Relaxed surfaces of Mg3Au2 (I4/mmm)

Miller indices refer to the conventional cell with roughly a = 3.2 Å, c = 17.2 Å. A slab's termination, or an adsorbate's site, needn't be the most stable one. Unless it was free, the lattice is the bulk crystal's, which may come from another functional.

A (001) slab (4 Au and 6 Mg atoms), relaxed in r2SCAN:
10
Lattice="3.3968 0 0 0 3.3968 0 0 0 28.2078" pbc="T T F"
Mg 0 0 7.141
Au 1.698 1.698 8.5
Mg 0 0 10.127
Au 1.698 1.698 11.732
Mg 0 0 13.135
Mg 1.698 1.698 15.073
Au 0 0 16.475
Mg 1.698 1.698 18.08
Au 0 0 19.708
Mg 1.698 1.698 21.067
